Relaxed structures: Cmcm Gd3NbO7(010) on Fm-3m MgS(100)

1 cell of Gd3NbO7(010) on 4 of MgS(100), with [001] along [011]; the film is strained by −1.4% and −2.5% in the plane and +1.4% along its normal. The learned potential PET-MAD placed the film on the substrate, for up to three pairs of terminations. DFT then relaxed up to 6 Å on each side of the interface, with the rest of the substrate held and the rest of the film rigid, and the same atoms of each slab alone.

The interface (24 Gd, 28 Mg, 8 Nb, 56 O and 28 S atoms), relaxed in r2SCAN+rVV10:
144
Lattice="7.3259 0 0 0 7.3259 0 0 0 53.76" pbc="T T F"
S 1.83 1.828 6.713
S 5.493 1.828 6.713
S 1.83 5.491 6.713
S 5.493 5.491 6.713
Mg 3.66 3.662 6.896
Mg 7.323 3.662 6.896
Mg 3.66 7.325 6.896
Mg 7.323 7.325 6.896
Mg 1.831 1.831 9.324
Mg 5.494 1.831 9.324
Mg 1.831 5.494 9.324
Mg 5.494 5.494 9.324
S -0.001 3.66 9.404
S 3.662 3.66 9.404
S -0.001 7.323 9.404
S 3.662 7.323 9.404
Mg 0 0 11.968
Mg 3.663 0 11.968
S 1.831 1.831 11.968
S 5.494 1.831 11.968
Mg 0 3.663 11.968
Mg 3.663 3.663 11.968
S 1.831 5.494 11.968
S 5.494 5.494 11.968
S 0 0 14.558
S 3.663 0 14.558
Mg 1.831 1.831 14.558
Mg 5.494 1.831 14.558
S 0 3.663 14.558
S 3.663 3.663 14.558
Mg 1.831 5.494 14.558
Mg 5.494 5.494 14.558
Mg 0 0 17.148
Mg 3.663 0 17.148
S 1.831 1.831 17.148
S 5.494 1.831 17.148
Mg 0 3.663 17.148
Mg 3.663 3.663 17.148
S 1.831 5.494 17.148
S 5.494 5.494 17.148
S 3.672 0.004 19.691
S 7.308 0.003 19.684
Mg 1.837 1.839 19.789
Mg 5.485 1.836 19.784
S 3.677 3.666 19.769
S 7.307 3.666 19.776
Mg 1.837 5.494 19.789
Mg 5.485 5.497 19.785
Mg 0.033 0.007 22.116
Mg 3.621 0.006 22.215
Mg 3.622 3.669 22.313
S 1.845 1.786 22.371
Mg 0.079 3.669 22.35
S 1.845 5.551 22.37
S 5.44 1.749 22.48
S 5.438 5.592 22.477
O 7.152 3.681 24.198
Gd 6.48 2.026 25.348
Gd 6.494 5.344 25.348
O 6.495 0.023 26.252
O 4.45 2.157 26.375
O 4.465 5.233 26.388
O 1.15 2.086 26.508
O 1.155 5.289 26.513
O 6.466 3.687 26.965
Nb 1.017 3.687 27.615
Nb 4.566 3.684 27.569
Gd 0.89 0.039 27.761
Gd 4.752 7.325 27.774
O 2.812 3.686 28.417
O 2.819 0.022 28.915
O 4.885 2.242 28.978
O 4.87 5.131 28.989
O 6.482 0.021 29.113
O 0.741 2.281 29.058
O 0.723 5.072 29.064
Gd 2.813 1.997 30.142
Gd 2.788 5.374 30.143
Gd 6.47 1.761 30.551
Gd 6.458 5.611 30.554
O 2.799 3.686 31.575
O 6.463 3.687 31.647
O 1.229 1.455 31.708
O 4.398 1.49 31.728
O 1.206 5.883 31.729
O 4.366 5.917 31.712
O 6.467 0.021 32.279
Nb 0.977 0.024 33.028
Nb 4.639 0.023 33.028
Gd 0.968 3.687 33.029
Gd 4.631 3.686 33.027
O 2.803 0.019 33.777
O 0.735 1.492 34.328
O 4.891 1.456 34.349
O 0.704 5.921 34.349
O 4.871 5.887 34.331
O 2.8 3.687 34.41
O 6.46 3.687 34.482
Gd 2.794 1.72 35.504
Gd 2.81 5.651 35.505
Gd 6.47 1.989 35.894
Gd 6.459 5.385 35.895
O 2.799 0.023 36.917
O 6.463 0.025 36.989
O 1.206 2.22 37.071
O 4.366 2.254 37.054
O 1.229 5.118 37.051
O 4.398 5.153 37.071
O 6.467 3.684 37.621
Gd 0.968 0.025 38.372
Gd 4.631 0.023 38.37
Nb 0.977 3.687 38.371
Nb 4.639 3.686 38.37
O 2.803 3.682 39.12
O 4.871 2.224 39.673
O 0.704 2.258 39.692
O 4.891 5.119 39.692
O 0.735 5.154 39.67
O 2.8 0.024 39.753
O 6.46 0.024 39.825
Gd 2.803 1.94 40.847
Gd 2.803 5.431 40.843
Gd 6.458 1.719 41.218
Gd 6.472 5.655 41.216
O 1.202 1.45 42.319
O 4.401 1.465 42.322
O 2.8 3.688 42.25
O 1.206 5.92 42.317
O 4.397 5.935 42.313
O 6.464 3.688 42.487
O 6.467 0.022 42.887
Gd 1.076 3.689 43.594
Gd 4.525 3.661 43.593
Nb 0.898 0.024 43.739
Nb 4.714 0.013 43.739
O 2.803 0.016 44.322
O 0.798 1.593 44.89
O 4.804 1.593 44.887
O 0.798 5.771 44.885
O 4.808 5.771 44.885
O 2.801 3.68 45.131
Gd 2.801 1.617 45.922
Gd 2.802 5.741 45.92
O 2.801 0.015 47.227

The strained slab of Cmcm Gd3NbO7(010) alone (24 Gd, 8 Nb and 56 O atoms), relaxed in r2SCAN+rVV10:
88
Lattice="7.3259 0 0 0 7.3259 0 0 0 38.4" pbc="T T F"
O 6.438 3.771 7.511
Gd 6.435 2.16 8.851
Gd 6.443 5.369 8.864
O 6.44 0.103 9.7
O 1.117 2.192 9.954
O 4.431 2.191 9.958
O 1.122 5.331 9.971
O 4.435 5.331 9.969
O 6.439 3.759 10.476
Nb 1.001 3.757 11.12
Nb 4.552 3.76 11.121
Gd 0.843 0.115 11.226
Gd 4.711 0.109 11.226
O 2.776 3.751 11.929
O 2.777 0.089 12.389
O 0.709 2.329 12.531
O 4.854 2.333 12.533
O 0.693 5.147 12.549
O 4.85 5.151 12.549
O 6.44 0.087 12.585
Gd 2.787 2.058 13.649
Gd 2.767 5.448 13.647
Gd 6.445 1.825 14.054
Gd 6.434 5.686 14.059
O 2.775 3.753 15.079
O 1.206 1.523 15.213
O 4.374 1.558 15.233
O 6.439 3.755 15.151
O 1.182 5.95 15.233
O 4.342 5.985 15.216
O 6.443 0.089 15.783
Nb 0.953 0.091 16.533
Nb 4.616 0.091 16.532
Gd 0.945 3.755 16.534
Gd 4.607 3.753 16.532
O 2.78 0.086 17.282
O 0.711 1.559 17.832
O 4.847 5.955 17.835
O 4.868 1.524 17.854
O 2.776 3.755 17.915
O 0.681 5.989 17.854
O 6.437 3.754 17.987
Gd 2.77 1.787 19.009
Gd 2.786 5.718 19.01
Gd 6.447 2.057 19.399
Gd 6.436 5.452 19.4
O 2.775 0.09 20.422
O 6.439 0.092 20.494
O 1.182 2.287 20.576
O 4.342 2.322 20.559
O 1.206 5.186 20.555
O 4.374 5.221 20.576
O 6.443 3.752 21.126
Gd 0.945 0.092 21.877
Gd 4.607 0.091 21.875
Nb 0.953 3.754 21.875
Nb 4.616 3.754 21.875
O 2.78 3.749 22.624
O 0.681 2.326 23.197
O 4.847 2.292 23.178
O 0.711 5.222 23.175
O 4.868 5.187 23.196
O 2.776 0.092 23.258
O 6.437 0.091 23.329
Gd 2.78 5.498 24.347
Gd 2.779 2.008 24.352
Gd 6.434 1.786 24.723
Gd 6.449 5.723 24.72
O 1.178 1.518 25.824
O 4.377 1.533 25.827
O 2.776 3.756 25.755
O 1.182 5.987 25.822
O 4.373 6.002 25.817
O 6.441 3.755 25.991
O 6.443 0.09 26.391
Gd 4.501 3.729 27.098
Gd 1.052 3.757 27.099
Nb 0.875 0.091 27.243
Nb 4.69 0.081 27.244
O 2.779 0.083 27.827
O 0.775 1.661 28.394
O 4.781 1.66 28.392
O 0.775 5.839 28.389
O 4.784 5.839 28.389
O 2.778 3.747 28.636
Gd 2.778 1.684 29.426
Gd 2.778 5.809 29.424
O 2.778 0.083 30.731
